Relaxed structures from a DFT study of Ir(hfac)(CO)2 adsorbed on Ir(111)

They can include metastable forms and reference structures, such as a clean host or a free molecule. Learned potentials proposed many of the starting structures, and made any amorphous part.

A slab (C7F6HIr151O4), relaxed in rev-vdW-DF2 with the first 100 atoms held:
169
Lattice="13.643 0 0 -6.8215 11.8152 0 0 0 30" pbc="T T F"
Ir 1.364 0.788 6
Ir 4.093 0.788 6
Ir 6.821 0.788 6
Ir 9.55 0.788 6
Ir 12.279 0.788 6
Ir 0 3.151 6
Ir 2.729 3.151 6
Ir 5.457 3.151 6
Ir 8.186 3.151 6
Ir 10.914 3.151 6
Ir -1.364 5.514 6
Ir 1.364 5.514 6
Ir 4.093 5.514 6
Ir 6.822 5.514 6
Ir 9.55 5.514 6
Ir -2.729 7.877 6
Ir 0 7.877 6
Ir 2.729 7.877 6
Ir 5.457 7.877 6
Ir 8.186 7.877 6
Ir -4.093 10.24 6
Ir -1.364 10.24 6
Ir 1.364 10.24 6
Ir 4.093 10.24 6
Ir 6.822 10.24 6
Ir 0 0 8.228
Ir 2.729 0 8.228
Ir 5.457 0 8.228
Ir 8.186 0 8.228
Ir 10.914 0 8.228
Ir -1.364 2.363 8.228
Ir 1.364 2.363 8.228
Ir 4.093 2.363 8.228
Ir 6.822 2.363 8.228
Ir 9.55 2.363 8.228
Ir -2.729 4.726 8.228
Ir 0 4.726 8.228
Ir 2.729 4.726 8.228
Ir 5.457 4.726 8.228
Ir 8.186 4.726 8.228
Ir -4.093 7.089 8.228
Ir -1.364 7.089 8.228
Ir 1.364 7.089 8.228
Ir 4.093 7.089 8.228
Ir 6.821 7.089 8.228
Ir -5.457 9.452 8.228
Ir -2.729 9.452 8.228
Ir 0 9.452 8.228
Ir 2.729 9.452 8.228
Ir 5.457 9.452 8.228
Ir 0 1.575 10.456
Ir 2.729 1.575 10.456
Ir 5.457 1.575 10.456
Ir 8.186 1.575 10.456
Ir 10.914 1.575 10.456
Ir -1.364 3.938 10.456
Ir 1.364 3.938 10.456
Ir 4.093 3.938 10.456
Ir 6.822 3.938 10.456
Ir 9.55 3.938 10.456
Ir -2.729 6.301 10.456
Ir 0 6.301 10.456
Ir 2.729 6.301 10.456
Ir 5.457 6.301 10.456
Ir 8.186 6.301 10.456
Ir -4.093 8.665 10.456
Ir -1.364 8.665 10.456
Ir 1.364 8.665 10.456
Ir 4.093 8.665 10.456
Ir 6.821 8.665 10.456
Ir -5.457 11.027 10.456
Ir -2.729 11.027 10.456
Ir 0 11.027 10.456
Ir 2.729 11.027 10.456
Ir 5.457 11.027 10.456
Ir 1.364 0.788 12.684
Ir 4.093 0.788 12.684
Ir 6.821 0.788 12.684
Ir 9.55 0.788 12.684
Ir 12.279 0.788 12.684
Ir 0 3.151 12.684
Ir 2.729 3.151 12.684
Ir 5.457 3.151 12.684
Ir 8.186 3.151 12.684
Ir 10.914 3.151 12.684
Ir -1.364 5.514 12.684
Ir 1.364 5.514 12.684
Ir 4.093 5.514 12.684
Ir 6.822 5.514 12.684
Ir 9.55 5.514 12.684
Ir -2.729 7.877 12.684
Ir 0 7.877 12.684
Ir 2.729 7.877 12.684
Ir 5.457 7.877 12.684
Ir 8.186 7.877 12.684
Ir -4.093 10.24 12.684
Ir -1.364 10.24 12.684
Ir 1.364 10.24 12.684
Ir 4.093 10.24 12.684
Ir 6.822 10.24 12.684
Ir 13.639 0.004 14.899
Ir -1.361 2.365 14.908
Ir 1.362 2.368 14.9
Ir 4.097 2.359 14.893
Ir 6.827 2.357 14.9
Ir 9.558 2.353 14.897
Ir -2.72 4.724 14.897
Ir 0.003 4.748 14.92
Ir 2.728 4.721 14.891
Ir 5.462 4.721 14.894
Ir 8.193 4.721 14.894
Ir -4.084 7.09 14.896
Ir -1.35 7.087 14.925
Ir 1.364 7.086 14.896
Ir 4.096 7.087 14.903
Ir 6.828 7.088 14.892
Ir -2.718 9.447 14.91
Ir -0.002 9.44 14.939
Ir -5.454 9.454 14.894
Ir 2.728 9.452 14.913
Ir 5.456 9.457 14.888
Ir -4.086 11.814 14.896
Ir -1.349 11.804 14.918
Ir 1.371 11.803 14.913
Ir 4.06 11.794 14.953
Ir 1.403 8.632 17.05
Ir 0.013 1.579 17.083
Ir 2.727 1.585 17.085
Ir 5.451 1.586 17.076
Ir 8.195 1.609 17.076
Ir 10.93 1.613 17.094
Ir -1.359 3.95 17.09
Ir 1.368 3.939 17.081
Ir 4.103 3.931 17.08
Ir 6.826 3.939 17.08
Ir 9.552 3.935 17.088
Ir -2.759 6.264 17.067
Ir 2.765 6.264 17.067
Ir 5.473 6.297 17.078
Ir 8.187 6.299 17.079
Ir 4.14 8.64 17.065
Ir -4.115 8.668 17.067
Ir 6.831 8.662 17.08
Ir -5.458 11.032 17.081
Ir 5.496 11.023 17.079
Ir -2.734 11.05 17.075
Ir -0.023 11.057 17.102
Ir 0.047 6.344 17.25
Ir -1.445 8.655 17.198
Ir 2.78 11.035 17.392
O 1.189 8.39 19.097
C 0.172 7.378 19.163
C -1.21 7.963 19.282
C 3.137 10.785 19.27
H -1.968 7.185 19.436
Ir 1.025 10.493 19.474
C 7.734 0.417 20.034
C -1.496 9.12 20.077
F 1.773 5.931 20.221
F -3.791 8.381 20.229
O 3.874 10.729 20.189
C 0.545 6.47 20.346
O -0.722 10.056 20.449
O 7.64 1.478 20.482
F -0.349 5.468 20.497
F -3.388 10.512 20.51
C -2.901 9.274 20.711
F 0.539 7.193 21.504
F -2.792 9.07 22.042

A slab (C7F6HIr151O4), relaxed in rev-vdW-DF2 with the first 100 atoms held:
169
Lattice="13.643 0 0 -6.8215 11.8152 0 0 0 30" pbc="T T F"
Ir 1.364 0.788 6
Ir 4.093 0.788 6
Ir 6.821 0.788 6
Ir 9.55 0.788 6
Ir 12.279 0.788 6
Ir 0 3.151 6
Ir 2.729 3.151 6
Ir 5.457 3.151 6
Ir 8.186 3.151 6
Ir 10.914 3.151 6
Ir -1.364 5.514 6
Ir 1.364 5.514 6
Ir 4.093 5.514 6
Ir 6.822 5.514 6
Ir 9.55 5.514 6
Ir -2.729 7.877 6
Ir 0 7.877 6
Ir 2.729 7.877 6
Ir 5.457 7.877 6
Ir 8.186 7.877 6
Ir -4.093 10.24 6
Ir -1.364 10.24 6
Ir 1.364 10.24 6
Ir 4.093 10.24 6
Ir 6.822 10.24 6
Ir 0 0 8.228
Ir 2.729 0 8.228
Ir 5.457 0 8.228
Ir 8.186 0 8.228
Ir 10.914 0 8.228
Ir -1.364 2.363 8.228
Ir 1.364 2.363 8.228
Ir 4.093 2.363 8.228
Ir 6.822 2.363 8.228
Ir 9.55 2.363 8.228
Ir -2.729 4.726 8.228
Ir 0 4.726 8.228
Ir 2.729 4.726 8.228
Ir 5.457 4.726 8.228
Ir 8.186 4.726 8.228
Ir -4.093 7.089 8.228
Ir -1.364 7.089 8.228
Ir 1.364 7.089 8.228
Ir 4.093 7.089 8.228
Ir 6.821 7.089 8.228
Ir -5.457 9.452 8.228
Ir -2.729 9.452 8.228
Ir 0 9.452 8.228
Ir 2.729 9.452 8.228
Ir 5.457 9.452 8.228
Ir 0 1.575 10.456
Ir 2.729 1.575 10.456
Ir 5.457 1.575 10.456
Ir 8.186 1.575 10.456
Ir 10.914 1.575 10.456
Ir -1.364 3.938 10.456
Ir 1.364 3.938 10.456
Ir 4.093 3.938 10.456
Ir 6.822 3.938 10.456
Ir 9.55 3.938 10.456
Ir -2.729 6.301 10.456
Ir 0 6.301 10.456
Ir 2.729 6.301 10.456
Ir 5.457 6.301 10.456
Ir 8.186 6.301 10.456
Ir -4.093 8.665 10.456
Ir -1.364 8.665 10.456
Ir 1.364 8.665 10.456
Ir 4.093 8.665 10.456
Ir 6.821 8.665 10.456
Ir -5.457 11.027 10.456
Ir -2.729 11.027 10.456
Ir 0 11.027 10.456
Ir 2.729 11.027 10.456
Ir 5.457 11.027 10.456
Ir 1.364 0.788 12.684
Ir 4.093 0.788 12.684
Ir 6.821 0.788 12.684
Ir 9.55 0.788 12.684
Ir 12.279 0.788 12.684
Ir 0 3.151 12.684
Ir 2.729 3.151 12.684
Ir 5.457 3.151 12.684
Ir 8.186 3.151 12.684
Ir 10.914 3.151 12.684
Ir -1.364 5.514 12.684
Ir 1.364 5.514 12.684
Ir 4.093 5.514 12.684
Ir 6.822 5.514 12.684
Ir 9.55 5.514 12.684
Ir -2.729 7.877 12.684
Ir 0 7.877 12.684
Ir 2.729 7.877 12.684
Ir 5.457 7.877 12.684
Ir 8.186 7.877 12.684
Ir -4.093 10.24 12.684
Ir -1.364 10.24 12.684
Ir 1.364 10.24 12.684
Ir 4.093 10.24 12.684
Ir 6.822 10.24 12.684
Ir 0.009 0.003 14.896
Ir 2.735 0.026 14.921
Ir 5.454 0.018 14.904
Ir 8.184 0.001 14.895
Ir -1.36 2.366 14.899
Ir 1.379 2.359 14.925
Ir 4.098 2.352 14.915
Ir 6.815 2.361 14.918
Ir 9.551 2.367 14.901
Ir -2.728 4.729 14.892
Ir 0.004 4.73 14.891
Ir 2.722 4.73 14.866
Ir 5.458 4.73 14.875
Ir 8.177 4.727 14.907
Ir -1.357 7.095 14.898
Ir 1.397 7.073 14.949
Ir 4.096 7.082 14.915
Ir 6.791 7.073 14.948
Ir 9.545 7.094 14.899
Ir 2.73 9.444 14.905
Ir 5.462 9.446 14.906
Ir -5.456 9.455 14.907
Ir -2.727 9.462 14.898
Ir 0.003 9.456 14.906
Ir 4.097 11.814 14.895
Ir 4.066 3.958 16.955
Ir -0.016 1.572 17.081
Ir 8.202 1.571 17.079
Ir 10.92 1.579 17.082
Ir -1.374 3.948 17.081
Ir 1.314 3.947 17.059
Ir 6.868 3.942 17.076
Ir 9.564 3.944 17.082
Ir -2.727 6.307 17.084
Ir -0.029 6.303 17.084
Ir 8.224 6.315 17.084
Ir -4.08 8.675 17.087
Ir -1.371 8.675 17.081
Ir 1.353 8.701 17.085
Ir 4.096 8.713 17.082
Ir 6.833 8.695 17.09
Ir -5.464 11.036 17.088
Ir -2.726 11.008 17.072
Ir 0.001 11.043 17.08
Ir 2.729 11.037 17.084
Ir 5.461 11.039 17.088
Ir 5.471 1.629 17.206
Ir 2.749 1.599 17.251
Ir 2.668 6.34 17.332
Ir 5.515 6.308 17.334
Ir 4.054 4.966 19.234
C 3.6 1.664 19.332
C 5.051 2.121 19.299
C 5.63 6.33 19.288
C 2.669 6.479 19.332
H 3.505 0.616 19.632
O 5.36 3.431 19.612
C 2.591 2.49 19.914
O 2.59 3.76 20.051
F -1.073 11.746 20.079
F 7.199 1.562 20.227
O 2.167 7.061 20.225
C 5.887 1.268 20.287
O 6.151 6.755 20.255
F 1.287 0.514 20.37
F 0.242 2.434 20.382
C 1.409 1.826 20.657
F 5.47 1.508 21.556
F 1.643 1.939 21.984

A slab (C7F6HIr151O4), relaxed in rev-vdW-DF2 with the first 100 atoms held:
169
Lattice="13.643 0 0 -6.8215 11.8152 0 0 0 30" pbc="T T F"
Ir 1.364 0.788 6
Ir 4.093 0.788 6
Ir 6.821 0.788 6
Ir 9.55 0.788 6
Ir 12.279 0.788 6
Ir 0 3.151 6
Ir 2.729 3.151 6
Ir 5.457 3.151 6
Ir 8.186 3.151 6
Ir 10.914 3.151 6
Ir -1.364 5.514 6
Ir 1.364 5.514 6
Ir 4.093 5.514 6
Ir 6.822 5.514 6
Ir 9.55 5.514 6
Ir -2.729 7.877 6
Ir 0 7.877 6
Ir 2.729 7.877 6
Ir 5.457 7.877 6
Ir 8.186 7.877 6
Ir -4.093 10.24 6
Ir -1.364 10.24 6
Ir 1.364 10.24 6
Ir 4.093 10.24 6
Ir 6.822 10.24 6
Ir 0 0 8.228
Ir 2.729 0 8.228
Ir 5.457 0 8.228
Ir 8.186 0 8.228
Ir 10.914 0 8.228
Ir -1.364 2.363 8.228
Ir 1.364 2.363 8.228
Ir 4.093 2.363 8.228
Ir 6.822 2.363 8.228
Ir 9.55 2.363 8.228
Ir -2.729 4.726 8.228
Ir 0 4.726 8.228
Ir 2.729 4.726 8.228
Ir 5.457 4.726 8.228
Ir 8.186 4.726 8.228
Ir -4.093 7.089 8.228
Ir -1.364 7.089 8.228
Ir 1.364 7.089 8.228
Ir 4.093 7.089 8.228
Ir 6.821 7.089 8.228
Ir -5.457 9.452 8.228
Ir -2.729 9.452 8.228
Ir 0 9.452 8.228
Ir 2.729 9.452 8.228
Ir 5.457 9.452 8.228
Ir 0 1.575 10.456
Ir 2.729 1.575 10.456
Ir 5.457 1.575 10.456
Ir 8.186 1.575 10.456
Ir 10.914 1.575 10.456
Ir -1.364 3.938 10.456
Ir 1.364 3.938 10.456
Ir 4.093 3.938 10.456
Ir 6.822 3.938 10.456
Ir 9.55 3.938 10.456
Ir -2.729 6.301 10.456
Ir 0 6.301 10.456
Ir 2.729 6.301 10.456
Ir 5.457 6.301 10.456
Ir 8.186 6.301 10.456
Ir -4.093 8.665 10.456
Ir -1.364 8.665 10.456
Ir 1.364 8.665 10.456
Ir 4.093 8.665 10.456
Ir 6.821 8.665 10.456
Ir -5.457 11.027 10.456
Ir -2.729 11.027 10.456
Ir 0 11.027 10.456
Ir 2.729 11.027 10.456
Ir 5.457 11.027 10.456
Ir 1.364 0.788 12.684
Ir 4.093 0.788 12.684
Ir 6.821 0.788 12.684
Ir 9.55 0.788 12.684
Ir 12.279 0.788 12.684
Ir 0 3.151 12.684
Ir 2.729 3.151 12.684
Ir 5.457 3.151 12.684
Ir 8.186 3.151 12.684
Ir 10.914 3.151 12.684
Ir -1.364 5.514 12.684
Ir 1.364 5.514 12.684
Ir 4.093 5.514 12.684
Ir 6.822 5.514 12.684
Ir 9.55 5.514 12.684
Ir -2.729 7.877 12.684
Ir 0 7.877 12.684
Ir 2.729 7.877 12.684
Ir 5.457 7.877 12.684
Ir 8.186 7.877 12.684
Ir -4.093 10.24 12.684
Ir -1.364 10.24 12.684
Ir 1.364 10.24 12.684
Ir 4.093 10.24 12.684
Ir 6.822 10.24 12.684
Ir 0.003 0.004 14.894
Ir 2.729 0.004 14.895
Ir 5.458 0.001 14.897
Ir 8.188 -0.001 14.898
Ir 10.918 0.001 14.896
Ir -1.361 2.369 14.902
Ir 1.367 2.378 14.918
Ir 4.094 2.37 14.903
Ir 6.824 2.365 14.9
Ir 9.552 2.366 14.899
Ir -2.721 4.731 14.899
Ir 0.009 4.735 14.9
Ir 2.723 4.737 14.901
Ir 5.455 4.731 14.9
Ir 8.188 4.729 14.895
Ir -4.085 7.092 14.902
Ir -1.335 7.074 14.95
Ir 1.367 7.082 14.915
Ir 4.067 7.074 14.949
Ir 6.818 7.093 14.903
Ir -2.724 9.45 14.902
Ir 0.002 9.445 14.902
Ir 2.732 9.447 14.901
Ir -5.455 9.454 14.895
Ir 5.457 9.452 14.901
Ir 0.003 1.576 17.083
Ir 2.726 1.576 17.08
Ir 5.46 1.574 17.084
Ir 8.187 1.58 17.081
Ir 10.911 1.573 17.084
Ir -1.401 3.923 17.078
Ir 1.361 3.904 17.073
Ir 4.128 3.926 17.077
Ir 6.829 3.94 17.084
Ir 9.543 3.94 17.086
Ir -2.761 6.299 17.084
Ir 5.489 6.302 17.084
Ir 8.186 6.306 17.087
Ir -4.102 8.676 17.083
Ir -1.379 8.705 17.079
Ir 1.367 8.724 17.076
Ir 4.113 8.706 17.082
Ir 6.832 8.677 17.084
Ir -5.457 11.031 17.084
Ir -2.732 11.041 17.087
Ir -0.003 11.041 17.085
Ir 2.734 11.042 17.087
Ir 5.46 11.042 17.086
Ir -0.064 6.337 17.311
Ir 2.791 6.338 17.31
C -0.125 6.604 19.247
C 2.858 6.601 19.245
Ir 1.365 5.178 19.324
O -0.086 4.008 20.203
O 2.812 4.007 20.21
O -0.613 7.169 20.161
O 3.348 7.164 20.16
F 4.955 2.561 20.55
F 11.411 2.564 20.534
C 0.136 2.852 20.698
C 2.588 2.851 20.704
C 1.361 2.22 20.91
F 3.758 0.792 21.006
F 12.605 0.795 20.996
C -1.141 2.129 21.179
C 3.862 2.126 21.19
H 1.359 1.214 21.322
F -1.312 2.357 22.504
F 4.027 2.352 22.516

A slab (C7F6HIr151O4), relaxed in rev-vdW-DF2 with the first 100 atoms held:
169
Lattice="13.643 0 0 -6.8215 11.8152 0 0 0 30" pbc="T T F"
Ir 1.364 0.788 6
Ir 4.093 0.788 6
Ir 6.821 0.788 6
Ir 9.55 0.788 6
Ir 12.279 0.788 6
Ir 0 3.151 6
Ir 2.729 3.151 6
Ir 5.457 3.151 6
Ir 8.186 3.151 6
Ir 10.914 3.151 6
Ir -1.364 5.514 6
Ir 1.364 5.514 6
Ir 4.093 5.514 6
Ir 6.822 5.514 6
Ir 9.55 5.514 6
Ir -2.729 7.877 6
Ir 0 7.877 6
Ir 2.729 7.877 6
Ir 5.457 7.877 6
Ir 8.186 7.877 6
Ir -4.093 10.24 6
Ir -1.364 10.24 6
Ir 1.364 10.24 6
Ir 4.093 10.24 6
Ir 6.822 10.24 6
Ir 0 0 8.228
Ir 2.729 0 8.228
Ir 5.457 0 8.228
Ir 8.186 0 8.228
Ir 10.914 0 8.228
Ir -1.364 2.363 8.228
Ir 1.364 2.363 8.228
Ir 4.093 2.363 8.228
Ir 6.822 2.363 8.228
Ir 9.55 2.363 8.228
Ir -2.729 4.726 8.228
Ir 0 4.726 8.228
Ir 2.729 4.726 8.228
Ir 5.457 4.726 8.228
Ir 8.186 4.726 8.228
Ir -4.093 7.089 8.228
Ir -1.364 7.089 8.228
Ir 1.364 7.089 8.228
Ir 4.093 7.089 8.228
Ir 6.821 7.089 8.228
Ir -5.457 9.452 8.228
Ir -2.729 9.452 8.228
Ir 0 9.452 8.228
Ir 2.729 9.452 8.228
Ir 5.457 9.452 8.228
Ir 0 1.575 10.456
Ir 2.729 1.575 10.456
Ir 5.457 1.575 10.456
Ir 8.186 1.575 10.456
Ir 10.914 1.575 10.456
Ir -1.364 3.938 10.456
Ir 1.364 3.938 10.456
Ir 4.093 3.938 10.456
Ir 6.822 3.938 10.456
Ir 9.55 3.938 10.456
Ir -2.729 6.301 10.456
Ir 0 6.301 10.456
Ir 2.729 6.301 10.456
Ir 5.457 6.301 10.456
Ir 8.186 6.301 10.456
Ir -4.093 8.665 10.456
Ir -1.364 8.665 10.456
Ir 1.364 8.665 10.456
Ir 4.093 8.665 10.456
Ir 6.821 8.665 10.456
Ir -5.457 11.027 10.456
Ir -2.729 11.027 10.456
Ir 0 11.027 10.456
Ir 2.729 11.027 10.456
Ir 5.457 11.027 10.456
Ir 1.364 0.788 12.684
Ir 4.093 0.788 12.684
Ir 6.821 0.788 12.684
Ir 9.55 0.788 12.684
Ir 12.279 0.788 12.684
Ir 0 3.151 12.684
Ir 2.729 3.151 12.684
Ir 5.457 3.151 12.684
Ir 8.186 3.151 12.684
Ir 10.914 3.151 12.684
Ir -1.364 5.514 12.684
Ir 1.364 5.514 12.684
Ir 4.093 5.514 12.684
Ir 6.822 5.514 12.684
Ir 9.55 5.514 12.684
Ir -2.729 7.877 12.684
Ir 0 7.877 12.684
Ir 2.729 7.877 12.684
Ir 5.457 7.877 12.684
Ir 8.186 7.877 12.684
Ir -4.093 10.24 12.684
Ir -1.364 10.24 12.684
Ir 1.364 10.24 12.684
Ir 4.093 10.24 12.684
Ir 6.822 10.24 12.684
Ir 0.004 -0.001 14.896
Ir 5.472 -0.001 14.901
Ir 8.181 0.003 14.914
Ir 10.912 0.002 14.903
Ir -1.364 2.361 14.902
Ir 1.372 2.36 14.894
Ir 4.108 2.354 14.917
Ir 6.83 2.35 14.901
Ir -2.726 4.719 14.902
Ir 0.005 4.723 14.896
Ir 2.735 4.721 14.894
Ir 5.465 4.72 14.903
Ir 8.193 4.718 14.899
Ir -4.088 7.086 14.897
Ir -1.356 7.09 14.902
Ir 1.366 7.09 14.902
Ir 4.096 7.086 14.896
Ir 6.827 7.085 14.9
Ir -5.452 9.449 14.9
Ir -2.718 9.45 14.899
Ir 2.726 9.453 14.903
Ir 5.46 9.45 14.897
Ir -4.083 11.811 14.903
Ir 9.526 2.345 14.951
Ir 0.004 9.482 14.95
Ir 0.014 1.571 17.086
Ir 2.733 1.576 17.08
Ir 5.43 1.591 17.072
Ir 10.958 1.57 17.08
Ir -1.347 3.94 17.084
Ir 1.37 3.935 17.084
Ir 4.094 3.934 17.08
Ir 6.831 3.977 17.076
Ir 9.57 3.968 17.088
Ir -2.725 6.299 17.088
Ir 0.007 6.286 17.084
Ir 2.739 6.292 17.086
Ir 5.459 6.304 17.084
Ir 8.192 6.306 17.086
Ir -1.38 8.633 17.088
Ir 1.391 8.63 17.08
Ir -4.093 8.657 17.086
Ir 4.103 8.653 17.083
Ir 6.827 8.661 17.081
Ir -5.459 11.024 17.084
Ir -2.757 11 17.076
Ir 2.778 10.999 17.075
Ir 5.472 11.024 17.083
Ir 8.248 1.615 17.315
Ir -0.003 10.954 17.315
Ir 6.528 0.956 19.324
C 8.507 1.541 19.251
C 0.191 10.766 19.25
O 4.788 0.287 20.205
O 9.236 1.688 20.168
O 6.234 2.796 20.205
O 0.431 10.062 20.167
F 6.04 5.381 20.525
F -4.366 10.972 20.529
C 3.896 1.057 20.695
C 5.12 3.182 20.696
C 3.959 2.436 20.9
F 1.53 1.073 21.023
F 3.921 5.221 21.027
C 2.634 0.312 21.184
C 5.133 4.647 21.184
H 3.086 2.939 21.309
F 2.763 0.037 22.504
F 5.441 4.674 22.503
